Relaxed structures: amorphous Zr66Ni34

A learned potential made each cell by melting and quenching, and DFT then relaxed it at 0 K.

A cell of the glass, with its volume free (34 Ni and 66 Zr atoms), relaxed in r2SCAN:
100
Lattice="12.3241 0 0 0 12.3241 0 0 0 12.3241" pbc="T T T"
Ni 2.227 2.245 0.101
Zr 7.09 9.402 0.234
Zr 9.317 11.577 0.202
Zr 0.334 7.192 0.326
Ni 4.564 11.147 0.545
Zr 12.16 0.994 0.677
Zr 0.757 4.255 0.682
Zr 7.417 6.071 0.778
Zr 9.94 8.385 0.808
Zr 2.159 9.661 0.873
Zr 4.71 7.824 0.963
Ni 2.792 6.073 1.103
Zr 6.704 0.025 1.641
Ni 9.019 4.1 1.625
Zr 6.48 3.228 1.728
Zr 2.631 0.258 1.801
Zr 9.44 1.551 2.121
Zr 3.406 3.505 2.215
Ni 11.256 3.308 2.369
Ni 1.191 2.315 2.451
Zr 11.241 10.853 2.452
Ni 5.178 5.404 2.61
Ni 8.366 7.536 2.657
Ni 4.877 1.283 2.849
Zr 10.679 5.923 2.854
Ni 1.102 5.96 2.86
Zr 4.238 10.313 3.038
Zr 0.535 8.42 3.206
Zr 7.788 9.902 3.209
Ni 6.052 7.768 3.28
Zr 3.386 7.189 3.496
Ni 10.325 8.59 3.563
Ni 1.428 10.934 3.658
Ni 7.413 1.791 3.796
Zr 7.563 5.368 3.76
Zr 12.091 0.841 4.06
Zr 0.752 4.014 4.36
Ni 3.391 4.721 4.488
Zr 2.866 1.191 4.683
Zr 9.091 12.241 4.744
Zr 9.835 3.045 4.769
Zr 5.509 3.177 4.751
Zr 5.884 12.215 4.837
Ni 10.102 5.424 5.439
Zr 5.402 9.063 5.39
Zr 8.713 7.904 5.52
Zr 11.177 10.155 5.57
Zr 11.879 7.112 5.703
Zr 5.374 6.132 5.774
Zr 2.02 9.452 5.819
Ni 7.576 10.393 5.9
Ni 3.701 11.327 6.038
Ni 0.941 11.81 5.986
Ni 0.704 2.126 6.128
Zr 2.314 6.355 6.302
Ni 4.728 1.363 6.76
Zr 3.004 3.497 6.817
Zr 7.666 1.661 6.866
Zr 8.046 4.884 6.854
Zr 10.905 0.979 7.016
Zr 11.999 4.313 7.151
Ni 5.806 3.615 7.268
Zr 2.292 0.597 7.764
Ni 10.547 8.819 7.778
Zr 5.525 11.235 7.844
Zr 7.089 7.942 7.9
Zr 8.922 11.197 7.875
Zr 4.003 8.308 8.117
Zr 0.814 7.854 8.48
Ni 2.671 10.487 8.523
Zr 12.234 10.729 8.491
Zr 9.972 6.466 8.603
Ni 0.344 2.151 8.667
Zr 4.751 5.38 8.72
Ni 2.227 5.491 8.681
Ni 8.395 1.085 9.226
Zr 5.606 2.086 9.221
Zr 9.922 3.271 9.188
Ni 6.736 9.652 9.621
Ni 4.082 0.119 9.675
Zr 2.564 2.972 9.967
Zr 7.434 4.649 10.012
Zr 0.155 5.13 10.013
Zr 10.923 0.619 10.167
Zr 9.312 9.388 10.156
Ni 11.358 7.8 10.448
Ni 1.622 9.261 10.521
Zr 6.803 11.855 10.609
Zr 6.041 7.255 10.677
Zr 4.206 9.906 10.783
Zr 1.829 12.237 10.803
Zr 2.81 6.913 10.888
Ni 8.673 7.09 10.946
Ni 0.152 2.691 10.959
Zr 7.994 2.118 11.683
Zr 11.939 10.375 11.704
Zr 4.699 4.607 11.857
Zr 10.206 5.233 11.886
Zr 4.678 1.427 12.026
Ni 10.417 2.657 12.278

A cell of the glass, with its volume free (34 Ni and 66 Zr atoms), relaxed in r2SCAN:
100
Lattice="12.3034 0 0 0 12.3034 0 0 0 12.3034" pbc="T T T"
Zr 3.795 8.682 0.002
Zr 0.929 1.148 0.098
Zr 11.967 5.59 0.118
Ni 7.009 2.909 0.305
Ni 7.47 9.134 0.361
Zr 3.608 11.91 0.496
Ni 7.783 5.319 0.617
Zr 6.017 6.993 0.665
Zr 10.176 10.179 0.679
Zr 2.935 5.762 0.783
Ni 7.634 11.534 0.835
Zr 3.866 2.689 1.102
Zr 0.977 8.22 1.457
Ni 1.434 3.631 1.561
Ni 11.425 12.298 1.572
Ni 10.832 7.531 1.724
Zr 11.331 2.671 1.799
Ni 8.574 2.839 2.007
Zr 6.242 0.985 2.12
Zr 5.789 10.122 2.114
Ni 3.15 9.834 2.238
Zr 6.122 4.471 2.41
Zr 9.708 5.055 2.373
Zr 8.402 7.712 2.563
Zr 1.186 11.135 2.687
Zr 9.194 0.364 2.882
Zr 0.734 5.612 3.014
Zr 3.995 7.304 2.953
Ni 8.193 10.233 3.109
Ni 4.099 12.128 3.236
Zr 2.081 1.549 3.347
Zr 10.822 9.777 3.348
Ni 4.741 2.416 3.685
Zr 3.238 4.36 4.09
Ni 10.031 3.141 4.222
Ni 0.35 3.393 4.161
Zr 7.441 2.565 4.388
Zr 1.479 8.393 4.429
Zr 11.652 0.836 4.499
Ni 5.674 5.661 4.615
Zr 11.015 6.956 4.603
Zr 6.241 8.264 4.618
Zr 3.962 10.158 4.812
Zr 8.285 5.543 5.112
Zr 6.979 11.487 5.087
Ni 9.624 11.347 5.246
Ni 1.36 5.321 5.643
Zr 4.409 0.963 5.787
Zr 8.725 8.711 5.752
Zr 1.677 11.778 5.823
Zr 3.848 6.981 6.065
Zr 11.583 9.716 6.143
Zr 11.232 4.149 6.33
Zr 1.636 2.463 6.423
Zr 9.167 1.371 6.471
Zr 5.481 3.975 6.456
Ni 8.362 3.71 6.831
Ni 6.667 1.742 6.874
Ni 2.663 9.213 6.95
Ni 10.316 7.054 7.067
Zr 0.734 7.295 7.215
Zr 5.83 9.462 7.296
Zr 11.645 0.267 7.491
Zr 6.754 6.622 7.482
Ni 3.619 11.598 7.642
Zr 8.929 10.731 7.861
Zr 2.613 4.96 8.038
Ni 3.924 7.491 8.484
Zr 6.171 12.116 8.468
Zr 9.256 5.386 8.616
Zr 0.924 10.189 8.567
Zr 4.216 2.262 8.806
Ni 5.082 5.143 8.791
Ni 8.375 8.176 8.848
Ni 0.978 2.917 8.873
Zr 10.639 2.54 9.11
Zr 7.324 3.002 9.116
Zr 10.844 8.578 9.248
Zr 11.989 5.4 9.331
Zr 1.71 0.518 9.374
Ni 8.782 0.637 9.375
Zr 3.725 9.808 9.531
Ni 4.129 12.165 10.14
Zr 6.192 8.066 10.155
Ni 7.326 5.776 10.312
Zr 1.671 7.359 10.323
Zr 11.118 11.758 10.447
Ni 4.103 6.489 10.742
Zr 8.132 10.564 10.667
Zr 2.065 4.028 10.921
Ni 3.342 1.81 11.185
Zr 5.407 4.317 11.247
Zr 6.09 1.033 11.321
Ni 11.852 3.079 11.315
Zr 9.299 3.998 11.483
Ni 11.72 8.24 11.642
Ni 5.64 10.565 11.552
Zr 9.132 7.292 11.673
Zr 1.16 10.381 11.668
Zr 9.165 1.065 12.112

A cell of the glass, with its volume free (34 Ni and 66 Zr atoms), relaxed in r2SCAN:
100
Lattice="12.3246 0 0 0 12.3246 0 0 0 12.3246" pbc="T T T"
Zr 4.62 2.839 0.004
Ni 5.914 9.582 0.233
Zr 11.326 7.844 0.251
Ni 8.439 6.41 0.406
Zr 10.63 10.715 0.538
Ni 0.09 0.231 0.564
Ni 7.056 1.944 0.61
Zr 7.559 11.593 0.731
Zr 1.306 9.693 1.407
Zr 12.16 2.69 1.538
Zr 3.535 7.031 1.498
Ni 9.934 0.677 1.702
Ni 9.201 8.775 1.694
Zr 8.961 3.263 1.79
Zr 6.345 4.909 1.761
Zr 2.365 0.517 2.111
Zr 2.931 3.924 2.094
Zr 0.574 6.034 2.065
Zr 6.676 7.962 2.065
Zr 4.22 10.191 2.065
Zr 5.458 0.895 2.442
Zr 9.504 6.312 2.705
Ni 11.075 4.426 2.947
Ni 9.412 10.78 2.976
Zr 11.769 12.131 3.16
Ni 1.726 8.109 3.46
Ni 5.016 5.998 3.578
Zr 11.359 8.795 3.566
Zr 6.752 10.478 3.72
Zr 8.405 0.777 3.751
Ni 10.55 2.179 3.778
Ni 8.595 8.619 3.991
Zr 5.081 3.436 4.137
Ni 7.252 6.651 4.2
Ni 3.507 1.483 4.281
Zr 1.301 2.921 4.368
Zr 2.669 5.888 4.513
Ni 12.083 6.361 4.499
Zr 2.044 10.483 4.46
Ni 4.462 11.476 4.468
Zr 8.047 4.167 4.628
Zr 4.516 8.497 4.903
Ni 1.131 0.397 5.103
Ni 11.812 10.63 5.437
Zr 11.099 4.126 5.501
Zr 6.157 1.062 5.656
Zr 9.239 10.469 5.734
Zr 9.482 7.066 5.85
Zr 11.098 0.849 6.049
Ni 8.837 2.182 6.02
Ni 7.047 8.444 5.988
Zr 0.96 7.901 6.186
Zr 5.871 5.994 6.257
Ni 1.088 5.139 6.382
Zr 3.229 0.455 6.566
Zr 3.75 3.671 6.681
Zr 5.963 10.688 6.848
Ni 3.068 9.531 6.929
Ni 9.009 4.568 6.997
Ni 3.302 6.795 6.985
Ni 11.066 8.768 7.141
Zr 1.061 2.533 7.435
Zr 0.803 10.865 7.587
Ni 10.733 2.762 7.651
Zr 6.721 3.287 7.658
Zr 8.341 0.452 7.828
Ni 10.501 11.037 7.865
Ni 5.435 0.744 8.119
Zr 11.237 6.05 8.183
Zr 8.289 9.03 8.281
Zr 4.981 8.204 8.368
Zr 2.081 5.231 8.683
Zr 7.865 6.129 8.738
Zr 3.575 11.176 9.075
Zr 1.673 8.165 9.214
Ni 1.689 0.572 9.269
Zr 11.476 0.607 9.331
Zr 3.665 2.338 9.348
Zr 9.152 3.167 9.358
Zr 5.089 5.098 9.429
Zr 11.154 8.98 9.683
Zr 12.086 3.48 9.986
Zr 6.268 10.595 10.118
Zr 9.09 11.374 10.282
Zr 6.683 1.383 10.42
Ni 12.227 6.246 10.44
Ni 9.667 6.564 10.458
Ni 3.58 6.878 10.575
Zr 1.043 10.946 11.029
Zr 6.151 7.216 11.319
Zr 7.509 4.351 11.38
Zr 3.644 9.248 11.412
Zr 8.575 8.77 11.477
Zr 1.645 1.853 11.595
Zr 1.987 5.147 11.727
Zr 10.009 1.726 11.766
Ni 1.473 7.806 11.824
Zr 4.076 12.233 11.878
Ni 4.676 5.298 12.147
Zr 10.635 4.893 12.154

A cell of the glass, with its volume free (34 Ni and 66 Zr atoms), relaxed in r2SCAN:
100
Lattice="12.3041 0 0 0 12.3041 0 0 0 12.3041" pbc="T T T"
Zr 5.161 11.858 0.011
Zr 7.404 1.845 0.288
Ni 8.738 11.885 0.287
Zr 2.457 3.921 0.415
Zr 7.541 9.632 0.457
Zr 10.422 5.4 0.792
Zr 2.249 10.784 0.885
Ni 9.662 8.128 0.961
Ni 3.474 1.412 1.141
Zr 11.298 11.292 1.115
Zr 0.909 1.388 1.152
Ni 1.917 6.264 1.449
Zr 12.255 8.118 1.513
Zr 10.128 2.072 1.623
Zr 5.18 3.356 1.647
Ni 0.068 3.887 1.702
Ni 8.272 4.134 1.669
Zr 4.594 6.279 1.984
Zr 5.195 9.481 2.151
Zr 7.827 6.988 2.304
Zr 7.856 11.854 2.776
Zr 4.862 0.394 3.081
Ni 10.544 6.952 3.183
Zr 2.546 8.172 3.162
Zr 9.82 9.592 3.156
Ni 0.523 10.034 3.337
Zr 7.52 2.42 3.406
Ni 11.193 12.18 3.371
Zr 2.782 2.856 3.508
Zr 0.699 5.495 3.604
Ni 3.442 10.548 3.632
Zr 1.632 12.3 3.641
Zr 9.816 4.541 3.842
Ni 7.349 9.396 3.893
Zr 12.146 2.544 4.046
Zr 6.641 4.939 4.303
Zr 5.456 7.695 4.624
Ni 5.114 2.84 4.744
Zr 9.629 1.166 4.947
Zr 3.695 5.474 4.901
Zr 11.844 8.222 5.05
Zr 8.658 7.039 5.347
Zr 5.412 10.457 5.439
Ni 1.739 6.971 5.703
Zr 2.225 9.873 5.743
Zr 11.728 11.516 5.814
Zr 3.759 0.832 5.894
Zr 6.804 0.866 5.909
Ni 1.263 1.211 6.021
Zr 8.738 10.434 6.057
Zr 1.77 3.752 6.392
Zr 11.168 5.323 6.396
Ni 11.068 2.712 6.489
Zr 8.419 3.711 6.577
Ni 6.141 5.911 6.733
Zr 5.134 3.437 7.335
Ni 0.544 8.985 7.347
Zr 3.903 7.951 7.404
Zr 6.893 8.383 7.537
Ni 3.61 5.511 7.573
Ni 6.725 11.21 7.728
Zr 10.093 8.062 7.761
Ni 4.211 10.419 7.78
Zr 9.218 0.695 7.914
Zr 1.933 11.752 8.043
Ni 2.877 1.961 8.147
Ni 8.304 6.08 8.109
Zr 1.027 6.531 8.123
Zr 0.06 1.595 8.443
Ni 6.83 1.615 8.38
Zr 11.333 10.726 8.54
Ni 0.111 4.187 8.58
Ni 10.227 3.026 8.877
Zr 4.793 0.279 8.965
Ni 8.507 9.919 8.987
Zr 7.792 3.593 9.542
Zr 5.577 6.102 9.455
Zr 2.618 4.194 9.579
Ni 11.883 8.219 9.568
Zr 1.998 9.153 9.631
Zr 10.425 5.492 9.685
Ni 3.132 6.86 9.787
Zr 5.488 9.428 10.069
Zr 7.464 11.908 10.278
Zr 8.227 7.457 10.538
Ni 3.372 10.99 10.564
Zr 2.544 1.312 10.834
Zr 5.113 2.778 10.829
Zr 0.393 11.785 10.849
Zr 10.127 1.04 10.878
Zr 10.077 9.875 11.049
Zr 12.159 3.275 11.154
Zr 0.963 6.314 11.3
Ni 10.92 7.39 11.458
Ni 9.377 3.553 11.585
Ni 4.163 5.522 11.737
Ni 0.43 9.276 11.668
Zr 6.889 5.053 12.101
Ni 6.028 7.554 12.141
Zr 3.489 8.138 12.157

A cell of the glass, with its volume free (34 Ni and 66 Zr atoms), relaxed in r2SCAN:
100
Lattice="12.3202 0 0 0 12.3202 0 0 0 12.3202" pbc="T T T"
Ni 11.908 11.188 0.024
Zr 3.976 5.132 0.086
Ni 5.378 2.631 0.203
Zr 9.305 11.384 0.243
Ni 5.801 7.376 0.51
Ni 1.383 0.33 0.886
Zr 8.601 7.784 0.928
Ni 9.332 5.29 1.017
Ni 9.596 1.391 1.288
Zr 3.654 10.944 1.282
Zr 1.062 9.69 1.38
Ni 10.807 9.599 1.582
Zr 6.272 0.247 1.741
Ni 3.54 1.109 1.715
Zr 11.367 3.282 1.67
Zr 3.586 7.816 1.923
Zr 1.931 5.146 2.038
Zr 11.686 7.065 2.028
Ni 8.119 10.338 2.135
Zr 7.9 3.109 2.3
Zr 4.668 3.286 2.439
Zr 6.374 5.941 2.481
Zr 11.725 12.172 2.485
Zr 6.17 9.135 2.999
Ni 1.976 11.72 3.166
Zr 8.718 0.117 3.428
Zr 1.52 2.089 3.399
Zr 9.344 5.557 3.567
Zr 9.617 8.886 3.662
Ni 1.745 7.143 3.799
Zr 4.324 0.838 4.222
Ni 6.708 1.666 4.208
Zr 0.167 4.826 4.239
Ni 7.481 7.393 4.221
Zr 3.567 9.909 4.241
Zr 10.489 2.372 4.288
Ni 5.978 4.225 4.406
Zr 0.493 9.361 4.357
Ni 6.353 11.349 4.375
Zr 4.573 6.965 4.774
Zr 3.245 4.319 5.071
Ni 8.105 3.409 5.219
Zr 11.058 11.971 5.59
Ni 0.263 1.763 5.674
Zr 11.139 6.989 5.663
Ni 5.999 8.946 5.711
Zr 1.939 11.988 5.797
Ni 2.885 2.017 6.04
Ni 10.712 9.487 5.987
Ni 8.788 7.773 6.133
Zr 8.209 10.321 6.103
Zr 7.259 5.659 6.196
Zr 1.781 6.798 6.388
Zr 8.182 1.105 6.497
Zr 10.123 4.241 6.641
Zr 5.544 2.838 6.738
Zr 5.289 11.665 6.716
Zr 0.817 3.738 7.049
Zr 3.692 9.05 7.091
Ni 10.506 1.866 7.361
Zr 0.506 9.935 7.616
Ni 3.244 3.827 7.729
Zr 4.472 6.026 7.672
Ni 10.128 11.224 7.826
Ni 9.153 6.108 7.998
Zr 6.89 8.224 8.116
Zr 0.164 0.666 8.345
Zr 10.177 8.593 8.314
Ni 2.689 11.141 8.349
Ni 7.471 11.245 8.349
Zr 3.267 1.331 8.522
Zr 8.028 3.559 8.835
Zr 11.869 6.242 8.925
Zr 6.311 1.118 9.07
Ni 6.802 5.773 9.075
Zr 1.919 8.219 9.346
Zr 9.45 0.566 9.545
Zr 11.221 3.418 9.557
Zr 4.913 10.314 9.58
Zr 2.18 5.034 9.744
Ni 1.352 2.495 9.886
Zr 4.966 3.652 9.958
Ni 11.257 11.058 10.014
Zr 8.561 9.797 10.198
Zr 9.37 6.244 10.534
Zr 4.717 7.112 10.464
Zr 1.668 11.224 10.726
Ni 7.19 7.694 10.807
Ni 7.125 11.806 10.926
Zr 11.385 8.753 11.316
Zr 4.463 0.47 11.422
Zr 11.732 1.301 11.624
Ni 3.473 9.377 11.628
Zr 7.719 1.858 11.685
Ni 9.659 3.443 11.771
Zr 7.082 4.986 11.908
Zr 12.138 5.066 11.858
Zr 1.806 7.313 11.932
Zr 2.236 2.622 12.311
Zr 6.228 9.873 12.294

A cell of the glass, with its volume free (34 Ni and 66 Zr atoms), relaxed in r2SCAN:
100
Lattice="12.3029 0 0 0 12.3029 0 0 0 12.3029" pbc="T T T"
Ni 4.345 3.061 0.005
Zr 10.413 4.502 0.165
Zr 5.818 8.536 0.304
Zr 2.889 7.205 0.416
Ni 4.774 10.993 0.784
Ni 11.887 2.419 1.005
Zr 0.727 5.06 1.098
Ni 11.203 9.396 1.596
Zr 9.559 1.479 1.66
Zr 6.165 2.424 1.767
Zr 7.121 11.845 1.763
Zr 0.256 12.173 1.771
Zr 8.199 4.47 1.868
Zr 8.491 8.935 1.874
Zr 2.707 10.044 2.006
Ni 0.965 8.082 2.071
Zr 3.742 4.401 2.218
Zr 3.686 0.709 2.323
Zr 6.148 6.67 2.352
Zr 10.79 6.874 2.354
Ni 10.1 11.268 2.643
Ni 3.795 7.681 2.734
Zr 1.385 2.638 3.108
Zr 5.546 9.681 3.237
Zr 10.745 3.907 3.277
Ni 6.196 4.386 3.62
Zr 1.751 6.207 3.642
Ni 5.998 0.211 3.942
Ni 1.645 11.99 3.881
Zr 12.225 9.946 3.955
Ni 9.885 8.801 4.11
Zr 8.083 2.072 4.163
Ni 7.394 8.339 4.44
Zr 11.283 0.992 4.517
Zr 8.596 6.113 4.463
Zr 8.428 11.016 4.489
Zr 4.543 2.554 4.905
Zr 2.781 8.834 4.996
Ni 2.813 4.303 5.124
Zr 4.78 6.433 5.068
Zr 3.899 11.677 5.192
Ni 2.126 1.73 5.294
Zr 11.594 7.105 5.423
Zr 0.159 4.039 5.507
Ni 9.812 3.068 5.735
Zr 6.785 4.123 6.113
Zr 5.933 9.474 6.223
Zr 6.682 0.672 6.408
Ni 9.222 0.753 6.455
Zr 10.748 10.944 6.548
Zr 9.035 8.389 6.644
Zr 1.209 12.111 6.575
Ni 6.875 6.941 6.704
Zr 1.958 6.255 6.833
Ni 4.405 4.9 7.088
Zr 9.579 5.253 7.058
Ni 3.863 0.845 7.195
Ni 8.01 10.712 7.159
Zr 0.781 9.139 7.345
Ni 3.228 10.597 7.535
Zr 2.279 2.963 7.583
Zr 11.324 2.11 7.737
Ni 0.116 4.794 7.924
Zr 3.973 8.08 7.943
Ni 11.428 7.089 8.134
Zr 8.383 2.716 8.281
Zr 5.264 2.622 8.646
Zr 5.494 11.498 8.61
Zr 6.746 5.615 8.899
Zr 8.97 11.93 9.091
Ni 8.986 7.165 9.165
Zr 6.946 8.763 9.212
Zr 3.595 5.286 9.433
Zr 10.576 9.19 9.406
Zr 12.026 11.662 9.354
Ni 1.729 9.945 9.488
Zr 2.721 0.177 9.597
Ni 0.809 1.694 9.572
Ni 7.008 1.06 9.689
Zr 10.254 5.063 9.697
Zr 1.259 7.261 9.804
Ni 3.129 2.815 10.184
Zr 0.629 4.124 10.317
Ni 4.941 7.303 10.434
Zr 10.505 1.89 10.848
Zr 3.897 9.812 10.822
Zr 7.502 3.272 11.216
Ni 8.673 9.053 11.21
Zr 6.974 10.933 11.284
Zr 5.005 0.806 11.577
Ni 0.091 0.262 11.665
Zr 8.142 6.629 11.714
Ni 2.715 4.77 11.8
Zr 11.142 7.391 11.752
Ni 8.117 0.835 11.874
Zr 0.701 9.766 11.924
Zr 5.458 5.282 11.967
Zr 10.093 11.075 12.131
Ni 2.51 11.761 12.244
Zr 1.915 2.06 12.298
